Relaxed structures from a DFT study of pyrrole adsorbed on TiN(111), with a full layer of O in the places of the next N

They can include metastable forms and reference structures, such as a clean host or a free molecule. Learned potentials proposed many of the starting structures, and made any amorphous part.

A slab (C4H5N37O24Ti48), relaxed in r2SCAN+rVV10 with the first 48 atoms held:
118
Lattice="10.3475 0 0 -5.1737 8.9612 0 0 0 30" pbc="T T F"
O 1.725 0 5
O 6.898 0 5
O -0.862 1.494 5
O 4.311 1.494 5
O 1.725 2.987 5
O 6.898 2.987 5
O -0.862 4.481 5
O 4.311 4.481 5
O -3.449 5.974 5
O 1.725 5.974 5
O -0.862 7.468 5
O 4.311 7.468 5
Ti 3.449 0 5.95
Ti 8.623 0 5.95
Ti 0.862 1.494 5.95
Ti 6.036 1.494 5.95
Ti -1.725 2.987 5.95
Ti 3.449 2.987 5.95
Ti 0.862 4.481 5.95
Ti 6.036 4.481 5.95
Ti -1.725 5.974 5.95
Ti 3.449 5.974 5.95
Ti -4.311 7.468 5.95
Ti 0.862 7.468 5.95
N 0 0 7.17
N 5.174 0 7.17
N 2.587 1.494 7.17
N 7.761 1.494 7.17
N 0 2.987 7.17
N 5.174 2.987 7.17
N -2.587 4.481 7.17
N 2.587 4.481 7.17
N 0 5.974 7.17
N 5.174 5.974 7.17
N -2.587 7.468 7.17
N 2.587 7.468 7.17
Ti 1.725 0 8.389
Ti 6.898 0 8.389
Ti -0.862 1.494 8.389
Ti 4.311 1.494 8.389
Ti 1.725 2.987 8.389
Ti 6.898 2.987 8.389
Ti -0.862 4.481 8.389
Ti 4.311 4.481 8.389
Ti -3.449 5.974 8.389
Ti 1.725 5.974 8.389
Ti -0.862 7.468 8.389
Ti 4.311 7.468 8.389
N 3.451 0 9.618
N 0.869 1.505 9.593
N 6.045 1.482 9.596
N -1.726 2.989 9.618
N 3.45 2.993 9.613
N 0.868 4.483 9.612
N 6.034 4.487 9.615
N -1.741 5.976 9.595
N 3.452 5.977 9.606
N 0.868 7.469 9.614
N 6.031 7.464 9.617
N 3.449 8.955 9.617
Ti 0.022 0.039 10.789
Ti 5.196 0.004 10.836
Ti 2.575 1.514 10.822
Ti 7.752 1.473 10.831
Ti 0.023 2.987 10.823
Ti 5.199 2.952 10.786
Ti -2.595 4.502 10.84
Ti -0.043 5.976 10.783
Ti -2.6 7.45 10.831
Ti 2.615 4.529 10.873
Ti 5.125 5.977 10.88
Ti 2.615 7.427 10.878
N 1.722 2.981 12.047
N 4.344 4.44 12.014
N 1.673 5.982 12.009
N 4.337 7.511 12.027
N 1.724 0.012 12.059
N 6.898 0.006 12.062
N -0.851 1.5 12.06
N 4.324 1.487 12.055
N 6.898 2.978 12.065
N -0.875 4.488 12.054
N -3.445 5.976 12.065
N -0.87 7.463 12.062
Ti 3.478 3.015 13.184
Ti 0.869 4.519 13.177
Ti 6.003 4.489 13.219
Ti 0.884 7.441 13.21
Ti 6.002 7.475 13.218
Ti 3.474 8.936 13.214
Ti 3.461 0.014 13.326
Ti -1.72 3.004 13.321
Ti 0.862 1.494 13.366
Ti 6.05 1.512 13.375
Ti -1.717 5.993 13.368
O 5.169 0.01 14.233
O 2.579 1.496 14.242
O 7.761 1.502 14.236
O 5.165 2.983 14.248
O -2.572 4.482 14.236
O -2.575 7.474 14.235
O 0.004 0.009 14.25
O 0.011 2.983 14.257
O 2.58 4.481 14.282
O 0.002 5.965 14.251
O 5.2 5.978 14.405
O 2.58 7.483 14.384
Ti 3.441 5.96 14.835
H 0.99 3.521 16.544
H 0.777 5.984 16.806
H 3.279 2.61 16.875
N 1.749 4.092 16.898
C 1.701 5.447 16.942
C 3.038 3.653 16.999
C 3.004 5.909 17.136
C 3.854 4.75 17.168
H 4.923 4.73 17.304
H 3.277 6.93 17.368

A slab (C4H5N37O24Ti48), relaxed in r2SCAN+rVV10 with the first 48 atoms held:
118
Lattice="10.3475 0 0 -5.1737 8.9612 0 0 0 30" pbc="T T F"
O 1.725 0 5
O 6.898 0 5
O -0.862 1.494 5
O 4.311 1.494 5
O 1.725 2.987 5
O 6.898 2.987 5
O -0.862 4.481 5
O 4.311 4.481 5
O -3.449 5.974 5
O 1.725 5.974 5
O -0.862 7.468 5
O 4.311 7.468 5
Ti 3.449 0 5.95
Ti 8.623 0 5.95
Ti 0.862 1.494 5.95
Ti 6.036 1.494 5.95
Ti -1.725 2.987 5.95
Ti 3.449 2.987 5.95
Ti 0.862 4.481 5.95
Ti 6.036 4.481 5.95
Ti -1.725 5.974 5.95
Ti 3.449 5.974 5.95
Ti -4.311 7.468 5.95
Ti 0.862 7.468 5.95
N 0 0 7.17
N 5.174 0 7.17
N 2.587 1.494 7.17
N 7.761 1.494 7.17
N 0 2.987 7.17
N 5.174 2.987 7.17
N -2.587 4.481 7.17
N 2.587 4.481 7.17
N 0 5.974 7.17
N 5.174 5.974 7.17
N -2.587 7.468 7.17
N 2.587 7.468 7.17
Ti 1.725 0 8.389
Ti 6.898 0 8.389
Ti -0.862 1.494 8.389
Ti 4.311 1.494 8.389
Ti 1.725 2.987 8.389
Ti 6.898 2.987 8.389
Ti -0.862 4.481 8.389
Ti 4.311 4.481 8.389
Ti -3.449 5.974 8.389
Ti 1.725 5.974 8.389
Ti -0.862 7.468 8.389
Ti 4.311 7.468 8.389
N 8.608 0.001 9.595
N 0.867 1.494 9.614
N 6.032 1.491 9.614
N -1.723 2.991 9.618
N 3.449 2.982 9.614
N 0.871 4.468 9.596
N 6.046 4.497 9.595
N -1.726 5.98 9.617
N 3.452 5.977 9.618
N -4.306 7.469 9.617
N 0.861 7.472 9.614
N -1.726 8.959 9.605
Ti 7.749 1.477 10.828
Ti 0.021 2.989 10.836
Ti 5.198 3.03 10.777
Ti -2.599 4.505 10.84
Ti 2.578 4.462 10.828
Ti 0.02 5.936 10.783
Ti 5.201 5.975 10.839
Ti 2.578 7.487 10.835
Ti 5.131 8.96 10.784
Ti 5.122 0.005 10.87
Ti 2.617 1.452 10.871
Ti -2.56 7.514 10.889
N 1.667 0.001 12.012
N 4.342 1.546 12.003
N -0.833 7.418 12.011
N 6.905 0 12.053
N 9.474 1.49 12.063
N 1.722 2.993 12.054
N 6.898 3.002 12.059
N -0.853 4.48 12.066
N 4.325 4.487 12.059
N -3.447 5.978 12.069
N 1.727 5.962 12.063
N 4.307 7.475 12.066
Ti 0.891 1.464 13.2
Ti 6.002 1.504 13.187
Ti 3.476 2.963 13.187
Ti -1.701 6.011 13.22
Ti -4.291 7.506 13.22
Ti 0.823 7.477 13.198
Ti -1.708 2.998 13.333
Ti 3.452 5.994 13.334
Ti 8.638 0.02 13.368
Ti 0.873 4.503 13.368
Ti 6.042 4.49 13.363
O 7.757 1.493 14.241
O 0.003 2.992 14.235
O 2.589 4.477 14.241
O 7.755 4.47 14.245
O 5.167 5.964 14.245
O 2.59 7.473 14.235
O 0.001 0.005 14.252
O 2.594 1.474 14.303
O 5.171 2.981 14.288
O 0.005 5.978 14.252
O -0.019 8.957 14.299
O -2.567 7.501 14.409
Ti 3.462 0.018 14.975
H 4.828 2.399 16.209
N 4.4 1.637 16.748
H 6.058 0.289 16.772
H 2.389 2.362 16.798
C 5.007 0.425 16.966
C 3.049 1.53 16.977
C 2.781 0.223 17.344
C -1.144 8.479 17.336
H -0.986 7.436 17.559
H -3.364 8.781 17.577

A slab (C4H5N37O24Ti48), relaxed in r2SCAN+rVV10 with the first 48 atoms held:
118
Lattice="10.3475 0 0 -5.1737 8.9612 0 0 0 30" pbc="T T F"
O 1.725 0 5
O 6.898 0 5
O -0.862 1.494 5
O 4.311 1.494 5
O 1.725 2.987 5
O 6.898 2.987 5
O -0.862 4.481 5
O 4.311 4.481 5
O -3.449 5.974 5
O 1.725 5.974 5
O -0.862 7.468 5
O 4.311 7.468 5
Ti 3.449 0 5.95
Ti 8.623 0 5.95
Ti 0.862 1.494 5.95
Ti 6.036 1.494 5.95
Ti -1.725 2.987 5.95
Ti 3.449 2.987 5.95
Ti 0.862 4.481 5.95
Ti 6.036 4.481 5.95
Ti -1.725 5.974 5.95
Ti 3.449 5.974 5.95
Ti -4.311 7.468 5.95
Ti 0.862 7.468 5.95
N 0 0 7.17
N 5.174 0 7.17
N 2.587 1.494 7.17
N 7.761 1.494 7.17
N 0 2.987 7.17
N 5.174 2.987 7.17
N -2.587 4.481 7.17
N 2.587 4.481 7.17
N 0 5.974 7.17
N 5.174 5.974 7.17
N -2.587 7.468 7.17
N 2.587 7.468 7.17
Ti 1.725 0 8.389
Ti 6.898 0 8.389
Ti -0.862 1.494 8.389
Ti 4.311 1.494 8.389
Ti 1.725 2.987 8.389
Ti 6.898 2.987 8.389
Ti -0.862 4.481 8.389
Ti 4.311 4.481 8.389
Ti -3.449 5.974 8.389
Ti 1.725 5.974 8.389
Ti -0.862 7.468 8.389
Ti 4.311 7.468 8.389
N 3.45 0.002 9.608
N 8.624 0 9.611
N 0.864 1.496 9.606
N 6.037 1.494 9.607
N -1.722 2.988 9.609
N 3.45 2.99 9.61
N 0.863 4.482 9.61
N 6.037 4.482 9.611
N -1.726 5.976 9.607
N 3.449 5.976 9.61
N -4.311 7.469 9.612
N 0.862 7.47 9.611
Ti 0.003 0.009 10.816
Ti 5.174 0.008 10.824
Ti 2.585 1.497 10.82
Ti 7.758 1.496 10.82
Ti 0.006 2.987 10.824
Ti 5.179 2.985 10.816
Ti -2.582 4.484 10.819
Ti 2.588 4.487 10.821
Ti -0.004 5.976 10.815
Ti 5.17 5.976 10.821
Ti -2.581 7.469 10.819
Ti 2.588 7.468 10.819
N 1.724 0.002 12.059
N 6.9 0.004 12.056
N -0.86 1.495 12.058
N 4.315 1.494 12.056
N 1.722 2.988 12.056
N 6.897 2.99 12.059
N -0.862 4.486 12.057
N 4.311 4.489 12.059
N -3.446 5.977 12.057
N 1.733 5.976 12.062
N -0.862 7.468 12.058
N 4.309 7.467 12.062
Ti 3.457 0.016 13.298
Ti 8.629 0.018 13.292
Ti 0.872 1.509 13.311
Ti 6.041 1.504 13.306
Ti -1.716 2.994 13.29
Ti 3.454 2.991 13.263
Ti 0.864 4.489 13.289
Ti 6.048 4.481 13.302
Ti -1.715 5.985 13.31
Ti -4.3 7.487 13.304
Ti 0.859 7.481 13.286
Ti 3.452 5.987 13.364
O 0.001 0.003 14.228
O 5.174 0.003 14.233
O 2.586 1.495 14.235
O 7.759 1.495 14.233
O 0.002 2.987 14.233
O 5.172 2.989 14.237
O -2.584 4.482 14.231
O 2.586 4.479 14.234
O 0.001 5.975 14.232
O 5.179 5.975 14.197
O -2.585 7.467 14.229
O 2.582 7.473 14.228
H 4.172 3.896 16.647
H 2.661 5.889 16.79
N 4.508 4.821 16.852
C 3.731 5.946 16.899
H 6.595 4.405 16.988
C 5.822 5.156 17.014
C 4.568 7.023 17.115
C 5.888 6.524 17.187
H 4.256 8.05 17.205
H -3.557 7.094 17.341

A slab (C4H5N37O24Ti48), relaxed in r2SCAN+rVV10 with the first 48 atoms held:
118
Lattice="10.3475 0 0 -5.1737 8.9612 0 0 0 30" pbc="T T F"
O 1.725 0 5
O 6.898 0 5
O -0.862 1.494 5
O 4.311 1.494 5
O 1.725 2.987 5
O 6.898 2.987 5
O -0.862 4.481 5
O 4.311 4.481 5
O -3.449 5.974 5
O 1.725 5.974 5
O -0.862 7.468 5
O 4.311 7.468 5
Ti 3.449 0 5.95
Ti 8.623 0 5.95
Ti 0.862 1.494 5.95
Ti 6.036 1.494 5.95
Ti -1.725 2.987 5.95
Ti 3.449 2.987 5.95
Ti 0.862 4.481 5.95
Ti 6.036 4.481 5.95
Ti -1.725 5.974 5.95
Ti 3.449 5.974 5.95
Ti -4.311 7.468 5.95
Ti 0.862 7.468 5.95
N 0 0 7.17
N 5.174 0 7.17
N 2.587 1.494 7.17
N 7.761 1.494 7.17
N 0 2.987 7.17
N 5.174 2.987 7.17
N -2.587 4.481 7.17
N 2.587 4.481 7.17
N 0 5.974 7.17
N 5.174 5.974 7.17
N -2.587 7.468 7.17
N 2.587 7.468 7.17
Ti 1.725 0 8.389
Ti 6.898 0 8.389
Ti -0.862 1.494 8.389
Ti 4.311 1.494 8.389
Ti 1.725 2.987 8.389
Ti 6.898 2.987 8.389
Ti -0.862 4.481 8.389
Ti 4.311 4.481 8.389
Ti -3.449 5.974 8.389
Ti 1.725 5.974 8.389
Ti -0.862 7.468 8.389
Ti 4.311 7.468 8.389
N 3.449 0.001 9.612
N 8.624 0.002 9.611
N 0.864 1.494 9.612
N 6.036 1.495 9.609
N -1.723 2.986 9.606
N 3.45 2.989 9.605
N 0.864 4.482 9.608
N 6.037 4.482 9.611
N -1.723 5.975 9.611
N 3.451 5.976 9.611
N -4.31 7.469 9.609
N 0.862 7.469 9.605
Ti 2.594 1.502 10.816
Ti 7.762 1.5 10.82
Ti -0.004 2.992 10.819
Ti 5.17 2.991 10.823
Ti -2.581 4.475 10.814
Ti 2.591 4.479 10.82
Ti 0.006 5.979 10.824
Ti 5.179 5.98 10.821
Ti -2.59 7.469 10.82
Ti 2.58 7.47 10.815
Ti -5.169 8.957 10.822
Ti 0.005 8.959 10.821
N 6.9 0 12.059
N -0.862 1.499 12.056
N 4.312 1.497 12.058
N 1.728 2.988 12.059
N 6.903 2.989 12.057
N -0.862 4.48 12.058
N 4.313 4.478 12.055
N -3.453 5.984 12.063
N 1.723 5.978 12.056
N -0.859 7.47 12.056
N 4.321 7.47 12.06
N -3.451 8.957 12.065
Ti 3.462 0.016 13.287
Ti 8.614 0.011 13.29
Ti 0.874 1.514 13.3
Ti 6.039 1.504 13.291
Ti -1.72 3 13.315
Ti 3.458 3.003 13.316
Ti 0.872 4.495 13.294
Ti 6.043 4.485 13.283
Ti -1.709 5.976 13.283
Ti 3.449 5.981 13.262
Ti 0.869 7.478 13.311
Ti -4.302 7.479 13.387
O -0.004 0.005 14.199
O 2.589 1.496 14.227
O 7.762 1.498 14.231
O -0.002 2.988 14.23
O 5.172 2.988 14.233
O -2.587 4.482 14.231
O 2.589 4.48 14.234
O 0.003 5.976 14.233
O 5.172 5.972 14.233
O -2.579 7.464 14.228
O 2.589 7.466 14.237
O 0.003 8.96 14.233
H 3.828 7.1 16.655
H 6.286 6.627 16.759
C 5.865 7.612 16.876
N 4.512 7.81 16.853
C 9.407 0.174 17.027
H 8.392 0.535 17.016
C -3.884 8.838 17.088
H 2.351 0.052 17.16
C 0.259 0.839 17.182
H 0.37 1.9 17.339

A slab (C4H5N37O24Ti48), relaxed in rev-vdW-DF2 with the first 48 atoms held:
118
Lattice="10.362 0 0 -5.181 8.9737 0 0 0 30.042" pbc="T T F"
O 1.727 0 5.007
O 6.908 0 5.007
O -0.863 1.496 5.007
O 4.317 1.496 5.007
O 1.727 2.991 5.007
O 6.908 2.991 5.007
O -0.863 4.487 5.007
O 4.317 4.487 5.007
O -3.454 5.982 5.007
O 1.727 5.982 5.007
O -0.863 7.479 5.007
O 4.317 7.479 5.007
Ti 3.454 0 5.958
Ti 8.635 0 5.958
Ti 0.863 1.496 5.958
Ti 6.045 1.496 5.958
Ti -1.727 2.991 5.958
Ti 3.454 2.991 5.958
Ti 0.863 4.487 5.958
Ti 6.045 4.487 5.958
Ti -1.727 5.982 5.958
Ti 3.454 5.982 5.958
Ti -4.317 7.479 5.958
Ti 0.863 7.479 5.958
N 0 0 7.18
N 5.181 0 7.18
N 2.591 1.496 7.18
N 7.772 1.496 7.18
N 0 2.991 7.18
N 5.181 2.991 7.18
N -2.591 4.487 7.18
N 2.591 4.487 7.18
N 0 5.982 7.18
N 5.181 5.982 7.18
N -2.591 7.479 7.18
N 2.591 7.479 7.18
Ti 1.727 0 8.401
Ti 6.908 0 8.401
Ti -0.863 1.496 8.401
Ti 4.317 1.496 8.401
Ti 1.727 2.991 8.401
Ti 6.908 2.991 8.401
Ti -0.863 4.487 8.401
Ti 4.317 4.487 8.401
Ti -3.454 5.982 8.401
Ti 1.727 5.982 8.401
Ti -0.863 7.479 8.401
Ti 4.317 7.479 8.401
N 3.455 0 9.63
N 0.87 1.507 9.607
N 6.054 1.484 9.609
N -1.728 2.993 9.63
N 3.455 2.997 9.626
N 0.869 4.489 9.625
N 6.042 4.493 9.628
N -1.743 5.985 9.608
N 3.457 5.986 9.62
N 0.87 7.479 9.627
N 6.04 7.475 9.63
N 3.453 8.968 9.629
Ti 0.021 0.038 10.806
Ti 5.202 0.004 10.849
Ti 2.58 1.514 10.838
Ti 7.765 1.479 10.846
Ti 0.02 2.991 10.838
Ti 5.205 2.959 10.802
Ti -0.041 5.984 10.798
Ti -2.602 7.463 10.847
Ti -2.597 4.507 10.853
Ti 2.617 4.532 10.883
Ti 5.136 5.986 10.892
Ti 2.617 7.441 10.889
N 4.347 4.451 12.032
N 1.681 5.991 12.026
N 4.341 7.517 12.046
N 1.727 0.011 12.074
N 6.907 0.006 12.076
N -0.852 1.503 12.075
N 4.33 1.489 12.069
N 1.725 2.986 12.062
N 6.908 2.984 12.079
N -0.876 4.495 12.068
N -3.45 5.985 12.079
N -0.871 7.475 12.076
Ti 3.485 3.018 13.203
Ti 0.869 4.526 13.193
Ti 6.013 4.491 13.237
Ti 0.881 7.45 13.225
Ti 6.011 7.488 13.237
Ti 3.482 8.951 13.232
Ti 3.463 0.013 13.344
Ti -1.722 3.006 13.338
Ti 0.864 1.5 13.378
Ti 6.058 1.51 13.389
Ti -1.723 5.999 13.382
O 0.003 0.009 14.276
O 5.177 0.008 14.26
O 2.584 1.499 14.267
O 7.771 1.504 14.263
O 0.011 2.992 14.286
O 5.173 2.988 14.271
O -2.576 4.489 14.264
O 2.585 4.488 14.309
O 0.003 5.974 14.274
O -2.579 7.484 14.262
O 5.21 5.985 14.434
O 2.581 7.497 14.41
Ti 3.446 5.972 14.867
H 0.803 3.667 16.544
H 0.828 6.156 16.809
H 2.993 2.53 16.941
N 1.612 4.168 16.919
C 1.699 5.526 16.959
C 2.854 3.6 17.058
C 3.775 4.613 17.236
C 3.047 5.856 17.174
H 4.843 4.489 17.388
H 3.416 6.849 17.435

A slab (C4H5N37O24Ti48), relaxed in vdW-DF2 with the first 48 atoms held:
118
Lattice="10.6041 0 0 -5.3021 9.1834 0 0 0 30.744" pbc="T T F"
O 1.768 0 5.124
O 7.069 0 5.124
O -0.883 1.531 5.124
O 4.418 1.531 5.124
O 1.768 3.061 5.124
O 7.069 3.061 5.124
O -0.883 4.592 5.124
O 4.418 4.592 5.124
O -3.535 6.122 5.124
O 1.768 6.122 5.124
O -0.883 7.653 5.124
O 4.418 7.653 5.124
Ti 3.534 0 6.098
Ti 8.837 0 6.098
Ti 0.883 1.531 6.098
Ti 6.186 1.531 6.098
Ti -1.768 3.061 6.098
Ti 3.534 3.061 6.098
Ti 0.883 4.592 6.098
Ti 6.186 4.592 6.098
Ti -1.768 6.122 6.098
Ti 3.534 6.122 6.098
Ti -4.418 7.653 6.098
Ti 0.883 7.653 6.098
N 0 0 7.348
N 5.302 0 7.348
N 2.651 1.531 7.348
N 7.953 1.531 7.348
N 0 3.061 7.348
N 5.302 3.061 7.348
N -2.651 4.592 7.348
N 2.651 4.592 7.348
N 0 6.122 7.348
N 5.302 6.122 7.348
N -2.651 7.653 7.348
N 2.651 7.653 7.348
Ti 1.768 0 8.597
Ti 7.069 0 8.597
Ti -0.883 1.531 8.597
Ti 4.418 1.531 8.597
Ti 1.768 3.061 8.597
Ti 7.069 3.061 8.597
Ti -0.883 4.592 8.597
Ti 4.418 4.592 8.597
Ti -3.535 6.122 8.597
Ti 1.768 6.122 8.597
Ti -0.883 7.653 8.597
Ti 4.418 7.653 8.597
N 0.89 1.541 9.825
N 6.195 1.519 9.827
N 0.886 4.594 9.849
N -1.783 6.125 9.826
N 3.537 6.125 9.837
N 3.536 -0.001 9.858
N -1.769 3.062 9.858
N 3.536 3.064 9.85
N 6.185 4.595 9.852
N 0.887 7.654 9.851
N 6.183 7.651 9.854
N 3.535 9.18 9.854
Ti 5.333 0.013 11.103
Ti 0.031 0.052 11.064
Ti 7.934 1.506 11.101
Ti 2.627 1.553 11.089
Ti 5.335 3.014 11.059
Ti 0.031 3.051 11.09
Ti -2.654 4.624 11.108
Ti 2.689 4.656 11.144
Ti -0.057 6.123 11.054
Ti -2.661 7.623 11.102
Ti 5.236 6.125 11.156
Ti 2.688 7.596 11.153
N 4.433 1.527 12.348
N 1.765 3.056 12.342
N 4.456 4.541 12.295
N -0.895 4.603 12.347
N 1.705 6.13 12.29
N 4.449 7.706 12.31
N 1.763 0.013 12.354
N 7.069 0.006 12.357
N -0.868 1.536 12.356
N 7.065 3.049 12.361
N -3.53 6.124 12.361
N -0.892 7.643 12.357
Ti 3.558 3.101 13.498
Ti 0.903 4.632 13.488
Ti 6.146 4.609 13.532
Ti 0.912 7.625 13.519
Ti 6.142 7.649 13.533
Ti 3.555 9.146 13.527
Ti 3.541 0.016 13.618
Ti -1.762 3.075 13.613
Ti 0.878 1.526 13.777
Ti 6.196 1.549 13.792
Ti -1.76 6.14 13.785
O 0.006 0.015 14.595
O 5.303 0.021 14.572
O 2.633 1.534 14.58
O 7.942 1.54 14.577
O 0.019 3.052 14.6
O 5.297 3.052 14.589
O -2.628 4.604 14.576
O 2.662 4.617 14.623
O -0.004 6.114 14.592
O -2.633 7.65 14.577
O 2.655 7.646 14.727
O 5.299 6.124 14.751
Ti 3.523 6.111 15.247
H 0.865 3.683 16.942
H 0.858 6.17 17.224
N 1.659 4.19 17.322
H 3.071 2.575 17.379
C 1.729 5.555 17.377
C 2.917 3.634 17.487
C 3.073 5.903 17.61
C 3.816 4.662 17.693
H 4.873 4.555 17.87
H 3.417 6.885 17.908
